Relaxed crystal structures

LuOI (P4/ncc), relaxed in r2SCAN+rVV10:
{"group": "P4/ncc", "origin": 2, "cell": {"a": 8.585, "c": 19.42}, "sites": [["Lu", "4c", 0.25, 0.25, 0.0541], ["Lu", "16g", 0.4495, 0.6496, 0.0549], ["O", "4b", 0.75, 0.25, 0], ["O", "16g", 0.9501, 0.65, 0.0007], ["I", "4c", 0.25, 0.25, 0.8461], ["I", "16g", 0.451, 0.653, 0.8488]]}

LuSCl (Pbcn), relaxed in r2SCAN+rVV10:
{"group": "Pbcn", "cell": {"a": 9.336, "b": 17.365, "c": 6.462}, "sites": [["Lu", "4c", 0, 0.0635, 0.25], ["Lu", "8d", 0.6668, 0.0624, 0.5834], ["S", "4c", 0, 0.5456, 0.25], ["S", "8d", 0.1661, 0.0453, 0.5838], ["Cl", "4c", 0, 0.3366, 0.25], ["Cl", "8d", 0.1681, 0.1647, 0.0831]]}

LuSCl (Pbcn), relaxed in r2SCAN+D4:
{"group": "Pbcn", "cell": {"a": 9.353, "b": 17.604, "c": 6.471}, "sites": [["Lu", "4c", 0, 0.0628, 0.25], ["Lu", "8d", 0.6668, 0.062, 0.5834], ["S", "4c", 0, 0.5445, 0.25], ["S", "8d", 0.1662, 0.0442, 0.5836], ["Cl", "4c", 0, 0.3381, 0.25], ["Cl", "8d", 0.1677, 0.1628, 0.0831]]}

LuSBr (Pbcn), relaxed in r2SCAN+D4:
{"group": "Pbcn", "cell": {"a": 9.469, "b": 18.825, "c": 6.487}, "sites": [["Lu", "4c", 0, 0.058, 0.25], ["Lu", "8d", 0.6668, 0.0574, 0.5833], ["S", "4c", 0, 0.5403, 0.25], ["S", "8d", 0.1663, 0.0401, 0.5837], ["Br", "4c", 0, 0.3389, 0.25], ["Br", "8d", 0.1677, 0.162, 0.0834]]}

LuSeCl (Pbcn), relaxed in r2SCAN+D4:
{"group": "Pbcn", "cell": {"a": 9.607, "b": 17.305, "c": 6.769}, "sites": [["Lu", "4c", 0, 0.0653, 0.25], ["Lu", "8d", 0.6668, 0.0642, 0.5833], ["Se", "4c", 0, 0.552, 0.25], ["Se", "8d", 0.1661, 0.0516, 0.5837], ["Cl", "4c", 0, 0.3376, 0.25], ["Cl", "8d", 0.1679, 0.1635, 0.0828]]}

LuSCl (Pmmn), relaxed in r2SCAN+D4:
{"group": "Pmmn", "origin": 2, "cell": {"a": 3.867, "b": 5.256, "c": 7.54}, "sites": [["Lu", "2a", 0.25, 0.25, 0.1471], ["S", "2b", 0.25, 0.75, 0.0996], ["Cl", "2b", 0.75, 0.25, 0.3776]]}
